Relaxed surfaces of SmBi8 (P-3m1)

Miller indices refer to the conventional cell with roughly a = 4.5 Å, c = 17.6 Å. A slab's termination, or an adsorbate's site, needn't be the most stable one. Unless it was free, the lattice is the bulk crystal's, which may come from another functional.

A (0001) slab (16 Bi and 2 Sm atoms), relaxed in r2SCAN+rVV10 with the first 8 atoms held:
18
Lattice="4.4014 0 0 0 7.6235 0 0 0 33.6519" pbc="T T F"
Bi 0 2.541 13.79
Bi 2.201 6.353 13.79
Bi 2.201 1.271 15.938
Bi 0 5.082 15.938
Bi 0 0 17.802
Bi 2.201 3.812 17.802
Bi 0 2.541 20.032
Bi 2.201 6.353 20.032
Bi 2.201 6.469 8.797
Bi 0 4.548 9.682
Bi 2.201 1.579 9.869
Sm 0 7.56 11.634
Sm 2.201 3.868 11.979
Bi 0 5.052 21.729
Bi 2.201 1.28 22.182
Bi 0 7.611 23.996
Bi 2.201 3.849 24.119
Bi 0 2.489 25.72
